Relaxed surfaces of Ru3Nb (Pm-3m)

Miller indices refer to the conventional cell with roughly a = 3.9 Å. A slab's termination, or an adsorbate's site, needn't be the most stable one. Unless it was free, the lattice is the bulk crystal's, which may come from another functional.

A (111) slab (7 Nb and 21 Ru atoms), relaxed in r2SCAN:
28
Lattice="5.4752 0 0 2.7376 4.7417 0 0 0 28.1916" pbc="T T F"
Ru 1.359 0.784 7.457
Ru 4.117 0.784 7.457
Ru 2.738 3.173 7.457
Nb 5.475 3.161 7.525
Nb 2.738 1.581 9.607
Ru 5.475 1.585 9.586
Ru 4.11 3.949 9.586
Ru 6.84 3.949 9.586
Nb 0 0 11.886
Ru 4.109 2.372 11.86
Ru 6.842 2.372 11.86
Ru 5.475 4.739 11.86
Ru 1.369 0.79 14.096
Ru 4.106 0.79 14.096
Ru 2.738 3.161 14.096
Nb 5.475 3.161 14.096
Nb 2.738 1.581 16.306
Ru 5.475 1.583 16.332
Ru 4.109 3.95 16.332
Ru 6.842 3.95 16.332
Nb 0 0 18.585
Ru 4.11 2.373 18.606
Ru 6.84 2.373 18.606
Ru 5.475 4.737 18.606
Ru 1.379 0.796 20.735
Ru 4.096 0.796 20.735
Ru 2.738 3.15 20.735
Nb 5.475 3.161 20.667

A (110) slab (6 Nb and 18 Ru atoms), relaxed in r2SCAN with the first 8 atoms held:
24
Lattice="3.8716 0 0 0 5.4752 0 0 0 29.8369" pbc="T T F"
Nb 0 0 12.865
Ru 0 2.738 12.865
Ru 1.936 1.369 14.234
Ru 1.936 4.106 14.234
Ru 0 0 15.603
Nb 0 2.738 15.603
Ru 1.936 1.369 16.972
Ru 1.936 4.106 16.972
Ru 0 2.738 7.516
Nb 0 0 7.596
Ru 1.936 1.378 8.71
Ru 1.936 4.097 8.71
Ru 0 0 10.101
Nb 0 2.738 10.128
Ru 1.936 1.371 11.486
Ru 1.936 4.104 11.486
Ru 0 2.738 18.347
Nb 0 0 18.354
Ru 1.936 1.367 19.742
Ru 1.936 4.108 19.742
Nb 0 2.738 21.009
Ru 0 0 21.289
Ru 1.936 1.379 22.289
Ru 1.936 4.096 22.289

A (221) slab (16 Nb and 48 Ru atoms), relaxed in r2SCAN:
64
Lattice="5.4752 0 0 0 16.4257 0 0 0 25.1042" pbc="T T F"
Ru 1.372 1.291 7.539
Ru 4.104 1.291 7.539
Ru 0 15.525 8.128
Nb 0 7.217 8.241
Ru 2.738 7.238 8.152
Nb 2.738 15.544 8.196
Ru 1.378 5.006 8.765
Ru 4.097 5.006 8.765
Ru 1.387 13.252 8.775
Ru 4.089 13.252 8.775
Ru 0 2.758 9.173
Nb 2.738 2.686 9.397
Ru 2.738 10.987 9.363
Nb 0 10.949 9.459
Ru 1.376 8.687 9.889
Ru 4.1 8.687 9.889
Ru 1.373 0.459 9.963
Ru 4.102 0.459 9.963
Ru 0 6.399 10.599
Nb 2.738 6.422 10.595
Nb 0 14.612 10.619
Ru 2.738 14.608 10.607
Ru 1.372 4.116 11.24
Ru 4.103 4.116 11.24
Ru 1.373 12.314 11.229
Ru 4.102 12.314 11.229
Ru 2.738 1.828 11.918
Nb 0 1.874 11.903
Nb 2.738 10.032 11.869
Ru 0 10.051 11.884
Ru 1.37 7.763 12.514
Ru 4.105 7.763 12.514
Ru 1.37 15.963 12.59
Ru 4.105 15.963 12.59
Nb 0 5.426 13.201
Ru 2.738 5.472 13.187
Ru 0 13.675 13.22
Nb 2.738 13.694 13.235
Ru 1.372 3.184 13.865
Ru 4.103 3.184 13.865
Ru 1.373 11.412 13.876
Ru 4.102 11.412 13.876
Ru 0 0.902 14.505
Nb 2.738 0.878 14.509
Nb 0 9.114 14.485
Ru 2.738 9.118 14.497
Ru 1.373 6.841 15.141
Ru 4.102 6.841 15.141
Ru 1.376 15.04 15.215
Ru 4.1 15.04 15.215
Nb 0 12.777 15.645
Nb 2.738 4.614 15.708
Ru 2.738 12.739 15.742
Ru 0 4.543 15.932
Ru 1.378 2.294 16.339
Ru 4.097 2.294 16.339
Ru 1.387 10.474 16.329
Ru 4.089 10.474 16.329
Nb 0 0.084 16.863
Nb 2.738 8.182 16.908
Ru 2.738 0.062 16.953
Ru 0 8.201 16.976
Ru 1.372 6.009 17.566
Ru 4.104 6.009 17.566

A (211) slab (14 Nb and 42 Ru atoms), relaxed in r2SCAN:
56
Lattice="5.4752 0 0 0 13.4116 0 0 0 25.844" pbc="T T F"
Ru 1.341 13.297 7.602
Ru 4.135 13.297 7.602
Nb 0 2.143 8.334
Ru 2.738 2.129 8.267
Ru 2.738 9.094 8.303
Nb 0 8.987 8.393
Ru 1.411 4.417 9.002
Ru 4.064 4.417 9.002
Ru 1.392 11.214 8.951
Ru 4.083 11.214 8.951
Ru 0 6.644 9.616
Ru 0 0.042 9.837
Nb 2.738 6.769 9.764
Nb 2.738 0.059 9.893
Ru 1.365 2.265 10.529
Ru 4.11 2.265 10.529
Ru 1.351 8.94 10.526
Ru 4.124 8.94 10.526
Nb 0 4.505 11.322
Ru 2.738 4.511 11.261
Nb 0 11.169 11.373
Ru 2.738 11.173 11.353
Ru 1.366 6.72 12.075
Ru 4.109 6.72 12.075
Ru 1.366 13.404 12.202
Ru 4.109 13.404 12.202
Ru 0 2.235 12.922
Nb 2.738 2.235 12.922
Ru 0 8.941 12.922
Nb 2.738 8.941 12.922
Ru 1.366 4.478 13.642
Ru 4.109 4.478 13.642
Ru 1.366 11.162 13.769
Ru 4.109 11.162 13.769
Nb 0 6.713 14.471
Ru 2.738 6.709 14.491
Nb 0 13.377 14.522
Ru 2.738 13.371 14.583
Ru 1.365 2.205 15.315
Ru 4.11 2.205 15.315
Ru 1.351 8.942 15.318
Ru 4.124 8.942 15.318
Ru 0 4.428 16.007
Nb 2.738 4.412 15.951
Nb 2.738 11.113 16.08
Ru 0 11.238 16.228
Ru 1.411 0.053 16.842
Ru 4.064 0.053 16.842
Ru 1.392 6.668 16.893
Ru 4.083 6.668 16.893
Nb 0 2.328 17.51
Ru 2.738 8.789 17.541
Nb 0 8.895 17.451
Ru 2.738 2.341 17.577
Ru 1.341 4.585 18.242
Ru 4.135 4.585 18.242
